Relaxed crystal structures

Ba2ZnSe3 (Pnma), relaxed in r2SCAN+rVV10:
{"group": "Pnma", "cell": {"a": 9.105, "b": 4.402, "c": 17.648}, "sites": [["Ba", "4c", 0.0816, 0.25, 0.2121], ["Ba", "4c", 0.2505, 0.25, 0.9562], ["Zn", "4c", 0.1372, 0.25, 0.6355], ["Se", "4c", 0.1823, 0.25, 0.7731], ["Se", "4c", 0.375, 0.25, 0.5708], ["Se", "4c", 0.4934, 0.25, 0.1017]]}

Mg2CdS3 (Fdd2), relaxed in r2SCAN+rVV10:
{"group": "Fdd2", "cell": {"a": 8.076, "b": 24.231, "c": 11.423}, "sites": [["Mg", "8a", 0, 0, 0], ["Mg", "8a", 0, 0, 0.4994], ["Mg", "16b", 0.0008, 0.1659, 0.4989], ["Cd", "16b", 0.0007, 0.3319, 0.4991], ["S", "16b", 0.0002, 0.2465, 0.3703], ["S", "16b", 0.0075, 0.0814, 0.8751], ["S", "16b", 0.0073, 0.4171, 0.8774]]}

Mg2CdO3 (P-3m1), relaxed in r2SCAN+rVV10:
{"group": "P-3m1", "cell": {"a": 3.071, "c": 7.685}, "sites": [["Mg", "2d", "1/3", "2/3", 0.344], ["Cd", "1a", 0, 0, 0], ["O", "1b", 0, 0, 0.5], ["O", "2d", "1/3", "2/3", 0.8054]]}

Mg2CdO3 (I4/mmm), relaxed in r2SCAN+rVV10:
{"group": "I4/mmm", "cell": {"a": 3.132, "c": 13.17}, "sites": [["Cd", "2a", 0, 0, 0], ["Mg", "4e", 0, 0, 0.33], ["O", "2b", 0, 0, 0.5], ["O", "4e", 0, 0, 0.1747]]}
